Relaxed structures from a DFT study of these cases:
- (2,4-dimethylpentadienyl)(ethylcyclopentadienyl)ruthenium adsorbed on bare W(110)
- the reaction Ru(EtCp)(dmpd) → Ru(dmpd)* + EtCp* (Ru(EtCp)(dmpd) = (2,4-dimethylpentadienyl)(ethylcyclopentadienyl)ruthenium) on bare W(110)
- the reaction Ru(EtCp)(dmpd) → C14H19Ru* + H* (by C-H scission; Ru(EtCp)(dmpd) = (2,4-dimethylpentadienyl)(ethylcyclopentadienyl)ruthenium) on bare W(110)

They can include metastable forms and reference structures, such as a clean host or a free molecule. Learned potentials proposed many of the starting structures, and made any amorphous part.

A slab (C14H20RuW64), relaxed in r2SCAN+rVV10 with the first 32 atoms held:
99
Lattice="10.9511 0 0 -3.6504 10.3248 0 0 0 27.5" pbc="T T F"
W 0.913 1.291 6
W 3.65 1.291 6
W 6.388 1.291 6
W 9.126 1.291 6
W 0 3.872 6
W 2.738 3.872 6
W 5.476 3.872 6
W 8.213 3.872 6
W -0.913 6.453 6
W 1.825 6.453 6
W 4.563 6.453 6
W 7.301 6.453 6
W -1.825 9.034 6
W 0.913 9.034 6
W 3.65 9.034 6
W 6.388 9.034 6
W 0 0 8.235
W 2.738 0 8.235
W 5.476 0 8.235
W 8.213 0 8.235
W -0.913 2.581 8.235
W 1.825 2.581 8.235
W 4.563 2.581 8.235
W 7.301 2.581 8.235
W -1.825 5.162 8.235
W 0.913 5.162 8.235
W 3.65 5.162 8.235
W 6.388 5.162 8.235
W -2.738 7.744 8.235
W 0 7.744 8.235
W 2.738 7.744 8.235
W 5.476 7.744 8.235
W 0.927 1.277 10.484
W 3.649 1.292 10.469
W 6.396 1.303 10.464
W 9.128 1.29 10.473
W -0.001 3.868 10.468
W 2.737 3.872 10.473
W 5.47 3.881 10.475
W 8.21 3.874 10.488
W -0.915 6.454 10.478
W 1.81 6.467 10.491
W 4.552 6.461 10.483
W 7.291 6.457 10.485
W -1.817 9.018 10.482
W 0.905 9.035 10.491
W 3.658 9.028 10.468
W 6.384 9.036 10.472
W 5.551 0.03 12.582
W 8.221 -0.001 12.636
W 10.938 0.004 12.629
W 1.777 2.596 12.635
W 4.527 2.594 12.647
W 7.311 2.593 12.628
W 10.029 2.572 12.644
W 0.892 5.119 12.609
W 3.625 5.143 12.638
W 9.107 5.163 12.626
W 5.444 7.747 12.647
W 8.179 7.741 12.607
W 6.367 5.154 12.65
W 2.706 7.727 12.713
W 2.75 0 12.754
W 0.019 7.749 12.793
C 4.307 0.769 14.324
H 5.346 0.352 14.575
H 4.369 1.809 14.741
C 1.469 7.843 14.757
C -0.843 8.938 14.837
C 3.194 0.069 15.072
C 0.022 7.731 15.09
H -1.872 8.753 15.142
H 1.951 8.815 15.119
H 1.891 1.823 15.15
H -0.093 5.572 15.214
H 2.017 6.992 15.166
H -1.618 6.389 15.511
C -0.541 6.456 15.685
C 2.206 0.981 15.783
H 1.299 0.438 16.058
Ru 0.661 9.17 16.571
H 2.647 1.408 16.686
H -0.352 6.399 16.758
H -2.351 7.978 17.414
H 3.253 9.494 17.787
H 5.214 1.25 17.966
C 4.963 0.214 18.137
C 2.207 9.434 18.052
H 1.903 7.236 18.394
C 1.491 8.234 18.364
C 0.018 10.009 18.436
C -2.346 8.008 18.505
H 2.767 0.261 18.574
C 0.123 8.582 18.594
H -0.702 6.636 18.791
H -2.661 9.007 18.813
H 7.86 7.299 18.867
C -0.965 7.665 19.05
H -0.99 7.696 20.147

A slab (C14H20RuW64), relaxed in r2SCAN+rVV10 with the first 32 atoms held:
99
Lattice="10.9511 0 0 -3.6504 10.3248 0 0 0 27.5" pbc="T T F"
W 0.913 1.291 6
W 3.65 1.291 6
W 6.388 1.291 6
W 9.126 1.291 6
W 0 3.872 6
W 2.738 3.872 6
W 5.476 3.872 6
W 8.213 3.872 6
W -0.913 6.453 6
W 1.825 6.453 6
W 4.563 6.453 6
W 7.301 6.453 6
W -1.825 9.034 6
W 0.913 9.034 6
W 3.65 9.034 6
W 6.388 9.034 6
W 0 0 8.235
W 2.738 0 8.235
W 5.476 0 8.235
W 8.213 0 8.235
W -0.913 2.581 8.235
W 1.825 2.581 8.235
W 4.563 2.581 8.235
W 7.301 2.581 8.235
W -1.825 5.162 8.235
W 0.913 5.162 8.235
W 3.65 5.162 8.235
W 6.388 5.162 8.235
W -2.738 7.744 8.235
W 0 7.744 8.235
W 2.738 7.744 8.235
W 5.476 7.744 8.235
W 0.919 1.283 10.485
W 3.654 1.287 10.472
W 6.387 1.292 10.473
W 9.13 1.288 10.488
W 0.002 3.87 10.478
W 2.719 3.874 10.481
W 5.458 3.88 10.484
W 8.211 3.869 10.468
W -0.895 6.444 10.49
W 1.829 6.446 10.491
W 4.565 6.453 10.468
W 7.301 6.452 10.472
W -1.815 9.027 10.482
W 0.905 9.04 10.467
W 3.659 9.045 10.465
W 6.399 9.032 10.476
W 5.473 0.006 12.637
W 8.222 0.013 12.63
W 1.836 2.548 12.606
W -0.905 2.564 12.629
W 4.574 2.57 12.63
W 7.296 2.57 12.645
W 6.418 5.124 12.634
W 9.092 5.129 12.609
W 5.499 7.714 12.649
W 8.202 7.713 12.638
W 2.744 7.822 12.583
W -0.899 10.296 12.647
W -0.006 7.708 12.707
W 7.3 10.304 12.651
W 0.907 5.182 12.794
W 3.65 5.177 12.753
C 3.853 6.889 14.333
H 3.109 7.723 14.588
C 0.504 6.574 14.748
C 2.317 4.768 14.846
H 4.811 7.292 14.753
C 3.574 5.584 15.049
C 0.9 5.182 15.103
H 1.249 7.375 15.079
H 2.479 3.734 15.151
H -0.481 6.804 15.159
H -1.103 4.407 15.349
H 5.694 5.202 15.306
H 0.152 3.18 15.427
H 4.67 3.823 15.678
C -0.09 4.208 15.714
C 4.738 4.911 15.76
Ru 2.042 6.338 16.539
H -0.095 4.27 16.804
H 4.781 5.173 16.819
H 2.473 3.139 17.427
H 2.665 8.963 17.608
H 0.153 8.01 17.938
C 2.401 7.965 17.923
H 4.381 6.968 18.144
C 1.067 7.455 18.098
C 3.304 6.907 18.209
C 2.399 3.195 18.514
C 1.164 6.09 18.487
C 2.558 5.729 18.556
H 0.331 5.439 18.707
H 1.339 3.208 18.774
H 4.18 4.38 18.783
H 2.832 2.286 18.933
C 3.12 4.43 19.042
H 3.079 4.434 20.139

A slab (C14H20RuW64), relaxed in r2SCAN+rVV10 with the first 32 atoms held:
99
Lattice="10.9511 0 0 -3.6504 10.3248 0 0 0 27.5" pbc="T T F"
W 0.913 1.291 6
W 3.65 1.291 6
W 6.388 1.291 6
W 9.126 1.291 6
W 0 3.872 6
W 2.738 3.872 6
W 5.476 3.872 6
W 8.213 3.872 6
W -0.913 6.453 6
W 1.825 6.453 6
W 4.563 6.453 6
W 7.301 6.453 6
W -1.825 9.034 6
W 0.913 9.034 6
W 3.65 9.034 6
W 6.388 9.034 6
W 0 0 8.235
W 2.738 0 8.235
W 5.476 0 8.235
W 8.213 0 8.235
W -0.913 2.581 8.235
W 1.825 2.581 8.235
W 4.563 2.581 8.235
W 7.301 2.581 8.235
W -1.825 5.162 8.235
W 0.913 5.162 8.235
W 3.65 5.162 8.235
W 6.388 5.162 8.235
W -2.738 7.744 8.235
W 0 7.744 8.235
W 2.738 7.744 8.235
W 5.476 7.744 8.235
W 0.913 1.29 10.485
W 3.654 1.289 10.479
W 6.387 1.291 10.47
W 9.125 1.292 10.477
W -0.001 3.872 10.478
W 2.737 3.859 10.466
W 5.468 3.877 10.484
W 8.214 3.872 10.474
W 1.833 6.445 10.48
W -0.913 6.454 10.47
W 4.558 6.454 10.478
W 7.291 6.46 10.484
W -1.822 9.031 10.478
W 0.914 9.033 10.475
W 3.66 9.029 10.479
W 6.399 9.04 10.464
W 8.214 0.021 12.617
W -0.908 2.578 12.648
W 1.829 2.581 12.635
W 4.568 2.569 12.639
W 7.302 2.575 12.648
W 6.431 5.125 12.63
W -1.819 5.161 12.644
W 0.896 5.155 12.618
W -2.726 7.745 12.636
W -0.002 7.743 12.65
W 2.697 7.774 12.642
W -3.648 10.323 12.632
W -0.908 10.322 12.646
W 5.477 0.002 12.651
W 3.675 5.156 12.723
W 5.488 7.725 12.723
C 3.879 6.957 14.455
H 2.937 7.59 14.654
C 3.833 5.547 15.01
C 5.176 7.531 14.994
H 2.91 5.011 15.214
H 5.292 8.587 15.221
H 7.951 6.311 15.455
C 5.083 5.316 15.731
C 5.876 6.491 15.739
H 7.578 8.728 15.877
H 5.381 4.357 16.132
C 7.267 6.617 16.264
H 3.441 10.211 16.415
H 1.735 8.585 16.475
C 7.639 8.023 16.712
Ru 3.975 6.833 16.82
H 7.41 5.892 17.07
H -2.285 8.05 17.079
C 2.2 8.023 17.284
C 3.771 10.007 17.437
H 6.975 8.375 17.504
H 4.852 10.149 17.49
H 1.5 7.445 17.867
C 3.35 8.626 17.864
H 6.947 0.43 18.081
H 3.362 4.593 18.386
C 3.159 5.661 18.407
H 2.128 5.893 18.633
C 4.242 7.888 18.701
C 4.234 6.469 18.896
H 5.142 8.408 19.015
H 5.638 4.857 19.057
H 6.35 6.454 19.357
C 5.46 5.839 19.498
H 5.314 5.691 20.572

A slab (C14H20RuW64), relaxed in r2SCAN+rVV10 with the first 32 atoms held:
99
Lattice="10.9511 0 0 -3.6504 10.3248 0 0 0 27.5" pbc="T T F"
W 0.913 1.291 6
W 3.65 1.291 6
W 6.388 1.291 6
W 9.126 1.291 6
W 0 3.872 6
W 2.738 3.872 6
W 5.476 3.872 6
W 8.213 3.872 6
W -0.913 6.453 6
W 1.825 6.453 6
W 4.563 6.453 6
W 7.301 6.453 6
W -1.825 9.034 6
W 0.913 9.034 6
W 3.65 9.034 6
W 6.388 9.034 6
W 0 0 8.235
W 2.738 0 8.235
W 5.476 0 8.235
W 8.213 0 8.235
W -0.913 2.581 8.235
W 1.825 2.581 8.235
W 4.563 2.581 8.235
W 7.301 2.581 8.235
W -1.825 5.162 8.235
W 0.913 5.162 8.235
W 3.65 5.162 8.235
W 6.388 5.162 8.235
W -2.738 7.744 8.235
W 0 7.744 8.235
W 2.738 7.744 8.235
W 5.476 7.744 8.235
W 0.925 1.29 10.471
W 3.656 1.277 10.473
W 6.387 1.288 10.459
W 9.132 1.297 10.463
W -0.006 3.87 10.468
W 2.728 3.856 10.463
W 5.451 3.871 10.47
W 8.2 3.879 10.477
W 1.849 6.445 10.498
W 4.574 6.444 10.51
W -0.91 6.457 10.482
W 7.285 6.467 10.505
W -1.81 9.04 10.473
W 0.931 9.024 10.478
W 3.666 9.017 10.487
W 6.403 9.048 10.471
W 8.192 0.064 12.6
W 1.825 2.545 12.607
W 4.572 2.541 12.599
W -0.91 2.588 12.62
W 7.303 2.605 12.627
W -1.776 5.099 12.65
W 0.912 5.122 12.622
W -0.913 10.288 12.64
W 1.834 10.288 12.628
W 6.353 5.149 12.711
W 0.032 7.707 12.665
W 2.766 7.705 12.703
W -2.702 7.762 12.692
W -3.621 10.311 12.666
W 3.614 5.116 12.767
W 5.519 7.84 12.766
H -1.39 6.85 13.739
H 7.468 5.706 14.134
C 6.857 6.774 14.235
C 5.672 9.583 14.388
H 8.695 0.191 14.563
H 2.877 4.275 14.618
H 6.688 9.925 14.742
Ru 4.767 6.459 14.794
C 3.503 4.852 15.341
C 5.081 8.575 15.377
H 3.136 9.511 15.351
H 5.314 3.574 15.588
C 6.894 6.936 15.694
C 4.69 4.368 15.978
H 2.065 6.408 16.036
C 3.883 9.182 16.08
H 7.859 5.09 16.208
C 3.011 5.904 16.188
C 5.968 7.809 16.235
H -2.099 6.528 16.409
C 7.838 6.135 16.53
H 4.198 10.066 16.651
H 3.408 8.474 16.751
C 4.714 4.873 17.324
H 5.82 7.823 17.314
C 3.695 5.784 17.473
H 7.573 6.18 17.586
H 5.454 4.611 18.066
H 3.283 7.594 18.52
C 3.307 6.516 18.713
H 2.268 6.256 18.953
H 5.23 6.529 19.718
C 4.197 6.232 19.914
H 4.198 5.169 20.16
H 3.853 6.781 20.79

A slab (C14H20RuW64), relaxed in r2SCAN+rVV10 with the first 32 atoms held:
99
Lattice="10.9511 0 0 -3.6504 10.3248 0 0 0 27.5" pbc="T T F"
W 0.913 1.291 6
W 3.65 1.291 6
W 6.388 1.291 6
W 9.126 1.291 6
W 0 3.872 6
W 2.738 3.872 6
W 5.476 3.872 6
W 8.213 3.872 6
W -0.913 6.453 6
W 1.825 6.453 6
W 4.563 6.453 6
W 7.301 6.453 6
W -1.825 9.034 6
W 0.913 9.034 6
W 3.65 9.034 6
W 6.388 9.034 6
W 0 0 8.235
W 2.738 0 8.235
W 5.476 0 8.235
W 8.213 0 8.235
W -0.913 2.581 8.235
W 1.825 2.581 8.235
W 4.563 2.581 8.235
W 7.301 2.581 8.235
W -1.825 5.162 8.235
W 0.913 5.162 8.235
W 3.65 5.162 8.235
W 6.388 5.162 8.235
W -2.738 7.744 8.235
W 0 7.744 8.235
W 2.738 7.744 8.235
W 5.476 7.744 8.235
W 0.913 1.294 10.472
W 3.65 1.298 10.466
W 6.385 1.29 10.483
W 9.124 1.289 10.485
W -0.007 3.871 10.469
W 2.728 3.884 10.482
W 5.478 3.873 10.472
W 8.206 3.874 10.483
W -0.908 6.442 10.486
W 7.304 6.446 10.483
W 1.823 6.453 10.476
W 4.558 6.46 10.488
W -1.831 9.032 10.464
W 0.918 9.034 10.478
W 3.652 9.039 10.47
W 6.385 9.03 10.483
W 2.713 0.037 12.622
W 5.483 0.018 12.641
W 1.813 2.57 12.64
W 4.555 2.581 12.637
W 7.295 2.585 12.647
W 10.022 2.551 12.609
W 3.69 5.126 12.634
W 6.411 5.171 12.646
W 5.48 7.742 12.647
W -2.736 7.765 12.647
W -0.032 7.846 12.617
W 4.562 10.313 12.639
W 0.9 5.123 12.745
W -1.795 5.183 12.689
W 2.719 7.734 12.726
W 7.295 10.319 12.651
C 2.311 5.871 14.496
C 1.393 8.272 14.534
C -0.259 5.287 14.73
H 0.272 8.03 14.672
H 3.267 5.348 14.769
C 2.442 7.304 14.942
H 2.227 3.078 15.022
H -0.674 6.312 15.001
H 1.5 9.252 15.015
C 1.179 5.003 15.057
H -0.901 4.528 15.179
H 4.54 7.275 15.44
C 1.555 3.675 15.671
C 3.608 7.714 15.818
H 3.732 8.799 15.798
H 0.67 3.073 15.878
Ru 0.624 6.651 16.401
H 2.113 3.815 16.602
H 3.49 7.393 16.857
H -1.984 6.722 17.565
H -0.596 9.032 17.604
C -0.942 6.827 17.833
C -0.209 8.056 17.857
C -0.055 5.762 18.201
C 1.14 7.738 18.189
H -0.321 4.72 18.308
H 1.953 8.448 18.253
C 1.252 6.325 18.429
H 2.421 4.564 18.629
H 3.358 6.047 18.568
C 2.442 5.604 18.967
C 2.476 5.643 20.497
H 3.346 5.106 20.879
H 1.579 5.183 20.917
H 2.523 6.671 20.859

A slab (C14H20RuW64), relaxed in r2SCAN+rVV10 with the first 32 atoms held:
99
Lattice="10.9511 0 0 -3.6504 10.3248 0 0 0 27.5" pbc="T T F"
W 0.913 1.291 6
W 3.65 1.291 6
W 6.388 1.291 6
W 9.126 1.291 6
W 0 3.872 6
W 2.738 3.872 6
W 5.476 3.872 6
W 8.213 3.872 6
W -0.913 6.453 6
W 1.825 6.453 6
W 4.563 6.453 6
W 7.301 6.453 6
W -1.825 9.034 6
W 0.913 9.034 6
W 3.65 9.034 6
W 6.388 9.034 6
W 0 0 8.235
W 2.738 0 8.235
W 5.476 0 8.235
W 8.213 0 8.235
W -0.913 2.581 8.235
W 1.825 2.581 8.235
W 4.563 2.581 8.235
W 7.301 2.581 8.235
W -1.825 5.162 8.235
W 0.913 5.162 8.235
W 3.65 5.162 8.235
W 6.388 5.162 8.235
W -2.738 7.744 8.235
W 0 7.744 8.235
W 2.738 7.744 8.235
W 5.476 7.744 8.235
W 0.912 1.291 10.48
W 3.65 1.282 10.468
W 6.379 1.294 10.48
W 9.128 1.289 10.477
W -0.001 3.874 10.473
W 2.745 3.863 10.482
W 5.466 3.877 10.485
W 8.212 3.875 10.478
W 1.831 6.447 10.476
W -0.911 6.451 10.478
W 4.571 6.455 10.47
W 7.312 6.454 10.468
W -1.825 9.032 10.484
W 0.913 9.033 10.473
W 3.649 9.035 10.469
W 6.388 9.037 10.482
W -0.909 2.572 12.649
W 1.811 2.57 12.618
W 7.347 2.553 12.619
W 0.889 5.164 12.639
W -0.002 7.741 12.641
W 8.214 7.736 12.644
W 2.737 7.763 12.626
W 5.48 7.768 12.613
W -0.908 10.319 12.634
W 1.829 10.319 12.632
W 8.219 0.002 12.653
W 4.576 2.577 12.736
W 6.386 5.134 12.668
W 3.626 5.193 12.681
W 9.122 5.151 12.65
W -3.646 10.32 12.652
C 4.933 4.4 14.481
H 5.984 4.82 14.665
C 4.689 2.999 15.011
C 3.762 5.191 15.015
H 5.484 2.285 15.208
H 3.803 6.258 15.19
H 0.982 5.155 15.256
C 3.409 3.003 15.725
C 2.853 4.303 15.721
H 0.467 2.823 15.929
H 2.926 2.106 16.087
C 1.482 4.718 16.146
H 5.947 7.446 16.363
H 7.318 5.522 16.49
C 0.61 3.599 16.687
Ru 4.769 4.267 16.845
H 1.55 5.552 16.853
H -0.376 3.982 16.953
C 6.744 5.083 17.305
C 5.601 7.342 17.395
H 4.575 7.707 17.458
H 1.048 3.138 17.574
H 7.306 4.385 17.906
C 5.735 5.917 17.86
H 6.234 7.992 18.007
H 4.91 1.976 18.465
C 5.326 2.981 18.463
H 6.385 3.004 18.677
C 4.707 5.386 18.699
C 4.438 4 18.931
H 3.919 6.078 18.983
H 2.779 2.668 19.19
H 2.344 4.382 19.336
C 3.116 3.641 19.549
H 3.224 3.566 20.636

A slab (C14H20RuW64), relaxed in r2SCAN+rVV10 with the first 32 atoms held:
99
Lattice="10.9511 0 0 -3.6504 10.3248 0 0 0 27.5" pbc="T T F"
W 0.913 1.291 6
W 3.65 1.291 6
W 6.388 1.291 6
W 9.126 1.291 6
W 0 3.872 6
W 2.738 3.872 6
W 5.476 3.872 6
W 8.213 3.872 6
W -0.913 6.453 6
W 1.825 6.453 6
W 4.563 6.453 6
W 7.301 6.453 6
W -1.825 9.034 6
W 0.913 9.034 6
W 3.65 9.034 6
W 6.388 9.034 6
W 0 0 8.235
W 2.738 0 8.235
W 5.476 0 8.235
W 8.213 0 8.235
W -0.913 2.581 8.235
W 1.825 2.581 8.235
W 4.563 2.581 8.235
W 7.301 2.581 8.235
W -1.825 5.162 8.235
W 0.913 5.162 8.235
W 3.65 5.162 8.235
W 6.388 5.162 8.235
W -2.738 7.744 8.235
W 0 7.744 8.235
W 2.738 7.744 8.235
W 5.476 7.744 8.235
W 3.641 1.3 10.446
W 7.32 6.475 10.438
W 0.923 1.288 10.495
W 6.382 1.29 10.471
W 9.113 1.305 10.503
W 0.012 3.86 10.48
W 2.737 3.867 10.456
W 5.49 3.861 10.498
W 8.219 3.881 10.48
W -0.905 6.448 10.484
W 1.829 6.447 10.477
W 4.576 6.444 10.485
W -1.837 9.037 10.486
W 0.9 9.034 10.49
W 3.653 9.029 10.464
W 6.375 9.037 10.458
W 4.556 2.555 12.644
W 0.936 5.141 12.639
W -1.785 5.188 12.629
W 6.45 5.249 12.638
W 2.736 7.712 12.635
W 5.454 7.744 12.625
W -2.72 7.754 12.632
W 1.831 10.315 12.593
W 4.538 10.309 12.641
W 1.788 2.546 12.704
W 10.022 2.59 12.683
W 3.61 5.113 12.697
W 0.049 7.716 12.669
W 7.234 10.291 12.719
W 7.293 2.594 12.825
W -0.835 10.323 12.758
Ru 5.313 4.345 14.497
C -2.431 9.55 14.541
C 2.3 1.322 14.636
C 0.813 1.558 14.693
C 8.616 3.008 14.692
C 0.16 0.225 14.819
H 8.56 0.211 14.836
C -1.085 10.175 14.826
H -2.579 8.522 14.915
C 7.479 2.124 15.005
H 9.565 2.527 14.957
H 8.598 4.025 15.08
H 0.582 7.925 15.073
H 2.975 1.992 15.165
H 0.458 2.349 15.346
H 6.912 0.096 15.501
C 7.804 0.722 15.47
H 10.387 0.047 15.604
C 6.203 2.599 15.587
H 5.521 1.755 15.687
H 7.385 5.174 16.008
H -0.899 7.606 16.009
C 0.013 8.204 15.981
C -0.266 9.697 15.996
H 0.682 10.246 15.996
C 6.393 4.961 16.379
H 8.254 0.721 16.475
C 5.88 3.658 16.501
H 0.638 7.905 16.825
H -0.782 9.96 16.932
H 4.034 2.652 17.026
H 5.949 5.741 16.987
C 4.681 3.451 17.393
H 4.089 4.364 17.486
H 5.013 3.168 18.397

A slab (C14H20RuW64), relaxed in r2SCAN+rVV10 with the first 32 atoms held:
99
Lattice="10.9511 0 0 -3.6504 10.3248 0 0 0 27.5" pbc="T T F"
W 0.913 1.291 6
W 3.65 1.291 6
W 6.388 1.291 6
W 9.126 1.291 6
W 0 3.872 6
W 2.738 3.872 6
W 5.475 3.872 6
W 8.213 3.872 6
W -0.913 6.453 6
W 1.825 6.453 6
W 4.563 6.453 6
W 7.301 6.453 6
W -1.825 9.034 6
W 0.913 9.034 6
W 3.65 9.034 6
W 6.388 9.034 6
W 0 0 8.235
W 2.738 0 8.235
W 5.476 0 8.235
W 8.213 0 8.235
W -0.913 2.581 8.235
W 1.825 2.581 8.235
W 4.563 2.581 8.235
W 7.301 2.581 8.235
W -1.825 5.162 8.235
W 0.913 5.162 8.235
W 3.65 5.162 8.235
W 6.388 5.162 8.235
W -2.738 7.744 8.235
W 0 7.744 8.235
W 2.738 7.744 8.235
W 5.475 7.744 8.235
W 0.908 1.293 10.474
W 3.658 1.291 10.478
W 6.4 1.3 10.464
W 9.122 1.298 10.477
W -0.011 3.865 10.477
W 2.72 3.867 10.453
W 5.473 3.884 10.483
W 8.212 3.87 10.483
W -0.913 6.436 10.46
W 7.3 6.446 10.476
W 1.813 6.45 10.494
W 4.545 6.47 10.462
W -1.82 9.026 10.478
W 0.927 9.027 10.512
W 3.646 9.039 10.499
W 6.393 9.052 10.452
W 1.836 2.569 12.608
W 4.562 2.596 12.62
W 7.287 2.573 12.64
W 10.031 2.577 12.639
W -1.815 5.173 12.635
W 5.535 7.726 12.643
W 8.196 7.737 12.623
W -3.641 10.315 12.609
W 2.693 0.033 12.676
W 5.437 0.062 12.718
W 6.436 5.13 12.667
W 0.912 5.187 12.654
W 3.671 5.159 12.693
W -0.054 7.729 12.737
W 4.53 10.297 12.667
W 2.663 7.791 12.83
H -0.903 8.841 14.123
C 4.203 8.498 14.206
C 2.508 5.956 14.429
C 4.995 6.124 14.563
H 2.389 7.038 14.739
Ru 0.728 9.162 14.656
H 4.242 9.522 14.682
C 3.772 5.317 14.829
H 1.589 5.454 14.82
C 5.126 7.585 14.829
H 5.885 5.58 14.942
H 2.938 3.603 15.796
H 4.709 3.635 15.779
H -0.957 6.427 15.791
H 6.322 9.071 15.82
C 3.812 4.253 15.886
H 6.992 7.434 15.888
C 6.066 8.014 15.922
H 6.308 0.73 15.996
H 3.682 1.324 16.132
C 5.51 0.044 16.236
C 4.129 0.362 16.323
C 1.996 8.977 16.535
H 2.925 8.427 16.566
C -0.224 9.496 16.679
C 0.714 8.433 16.844
H -1.295 9.419 16.794
H 3.817 4.689 16.894
C -0.895 6.464 16.882
H 5.611 7.857 16.909
H 1.26 6.394 17.006
H -1.73 7.068 17.246
H -1.027 5.452 17.268
C 0.441 7.044 17.327
H 0.483 7.054 18.425

A slab (C14H20RuW64), relaxed in r2SCAN+rVV10 with the first 32 atoms held:
99
Lattice="10.9511 0 0 -3.6504 10.3248 0 0 0 27.5" pbc="T T F"
W 0.913 1.291 6
W 3.65 1.291 6
W 6.388 1.291 6
W 9.126 1.291 6
W 0 3.872 6
W 2.738 3.872 6
W 5.476 3.872 6
W 8.213 3.872 6
W -0.913 6.453 6
W 1.825 6.453 6
W 4.563 6.453 6
W 7.301 6.453 6
W -1.825 9.034 6
W 0.913 9.034 6
W 3.65 9.034 6
W 6.388 9.034 6
W 0 0 8.235
W 2.738 0 8.235
W 5.476 0 8.235
W 8.213 0 8.235
W -0.913 2.581 8.235
W 1.825 2.581 8.235
W 4.563 2.581 8.235
W 7.301 2.581 8.235
W -1.825 5.162 8.235
W 0.913 5.162 8.235
W 3.65 5.162 8.235
W 6.388 5.162 8.235
W -2.738 7.744 8.235
W 0 7.744 8.235
W 2.738 7.744 8.235
W 5.476 7.744 8.235
W 0.912 1.293 10.478
W 3.657 1.289 10.478
W 6.4 1.301 10.463
W 9.123 1.298 10.479
W -0.011 3.864 10.477
W 2.72 3.868 10.454
W 5.472 3.885 10.481
W 8.211 3.87 10.481
W -0.916 6.434 10.455
W 7.297 6.447 10.477
W 1.812 6.45 10.492
W 4.541 6.471 10.465
W -1.819 9.027 10.479
W 0.926 9.032 10.507
W 3.648 9.039 10.498
W 6.394 9.052 10.452
W 1.836 2.572 12.606
W 4.561 2.591 12.614
W 7.287 2.574 12.639
W 10.031 2.577 12.639
W -1.821 5.168 12.628
W 5.533 7.73 12.647
W 8.186 7.742 12.629
W -3.631 10.312 12.611
W 2.714 0.011 12.697
W 5.447 0.06 12.706
W 6.432 5.13 12.667
W 0.91 5.182 12.651
W 3.668 5.158 12.698
W -0.086 7.741 12.717
W 4.532 10.303 12.664
W 2.668 7.812 12.83
C 4.201 8.501 14.216
C 2.513 5.97 14.44
C 5 6.13 14.559
H 0.198 7.495 14.568
Ru 0.66 9.11 14.686
H 4.234 9.524 14.691
C 3.777 5.325 14.829
H 1.596 5.476 14.84
H 2.416 7.053 14.753
C 5.131 7.589 14.832
H 5.891 5.584 14.936
H 3.312 1.367 15.684
H 5.993 1.038 15.752
H 2.927 3.641 15.834
H 4.699 3.636 15.789
H 6.326 9.075 15.824
C 3.816 4.274 15.899
H 7.001 7.44 15.886
C 6.072 8.017 15.924
C 3.835 0.492 16.036
C 5.254 0.313 16.06
H -1.017 6.542 16.201
C 1.863 9.347 16.609
C -0.42 9.643 16.572
H 2.837 8.9 16.749
H -1.481 9.474 16.67
H 3.844 4.723 16.901
H 5.619 7.855 16.912
C 0.621 8.727 16.926
H 1.289 6.739 17.236
C -0.872 6.692 17.273
H -1.71 7.283 17.647
C 0.459 7.378 17.557
H -0.912 5.718 17.762
H 0.578 7.502 18.64

A slab (C14H20RuW64), relaxed in r2SCAN+rVV10 with the first 32 atoms held:
99
Lattice="10.9511 0 0 -3.6504 10.3248 0 0 0 27.5" pbc="T T F"
W 0.913 1.291 6
W 3.65 1.291 6
W 6.388 1.291 6
W 9.126 1.291 6
W 0 3.872 6
W 2.738 3.872 6
W 5.475 3.872 6
W 8.213 3.872 6
W -0.913 6.453 6
W 1.825 6.453 6
W 4.563 6.453 6
W 7.301 6.453 6
W -1.825 9.034 6
W 0.913 9.034 6
W 3.65 9.034 6
W 6.388 9.034 6
W 0 0 8.235
W 2.738 0 8.235
W 5.476 0 8.235
W 8.213 0 8.235
W -0.913 2.581 8.235
W 1.825 2.581 8.235
W 4.563 2.581 8.235
W 7.301 2.581 8.235
W -1.825 5.162 8.235
W 0.913 5.162 8.235
W 3.65 5.162 8.235
W 6.388 5.162 8.235
W -2.738 7.744 8.235
W 0 7.744 8.235
W 2.738 7.744 8.235
W 5.475 7.744 8.235
W 0.894 1.271 10.429
W 3.629 1.284 10.468
W 6.362 1.3 10.488
W 9.095 1.3 10.469
W 0.016 3.867 10.463
W 2.757 3.868 10.495
W 5.476 3.868 10.54
W 8.2 3.886 10.492
W 1.843 6.445 10.478
W 4.588 6.446 10.488
W -0.899 6.453 10.462
W 7.315 6.462 10.46
W -1.819 9.022 10.476
W 0.915 9.03 10.477
W 3.649 9.035 10.474
W 6.382 9.036 10.466
W 8.204 0.016 12.638
W -0.882 2.542 12.583
W -1.788 5.171 12.626
W 0.932 5.177 12.631
W 0.03 7.725 12.645
W -2.714 7.758 12.607
W 2.747 7.75 12.632
W 5.477 7.786 12.611
W -3.644 10.322 12.599
W -0.906 10.291 12.627
W 1.804 10.306 12.628
W 1.809 2.518 12.687
W 4.557 2.497 12.768
W 7.301 2.635 12.807
W 3.654 5.173 12.754
W 6.41 5.268 12.761
C 8.902 3.262 14.405
C 2.172 4.317 14.41
H 7.575 5.7 14.431
H 9.866 2.69 14.62
C 2.263 2.81 14.726
Ru 5.262 3.951 14.755
H 9.07 4.296 14.791
H 1.205 4.778 14.759
H 8.709 0.582 14.873
C 7.782 2.56 15.079
C 6.67 5.574 15.125
C 3.343 4.91 15.227
H 1.417 2.453 15.327
H 6.346 6.575 15.413
C 8.026 1.137 15.542
C 3.562 2.659 15.468
H 3.302 5.959 15.513
H 7.087 0.588 15.624
H 3.762 1.705 15.947
C 6.972 3.276 16.06
C 3.775 3.901 16.186
C 6.783 4.667 16.231
H 8.517 1.127 16.528
H 6.732 2.687 16.944
C 6.66 5.236 17.614
C 3.777 4.04 17.673
H 5.973 6.082 17.654
H 1.651 4.47 17.798
H 7.648 5.611 17.902
H 2.045 2.759 17.976
H 4.092 5.041 17.969
H 4.482 3.328 18.115
C 2.373 3.77 18.224
H 6.369 4.491 18.352
H 2.351 3.88 19.31
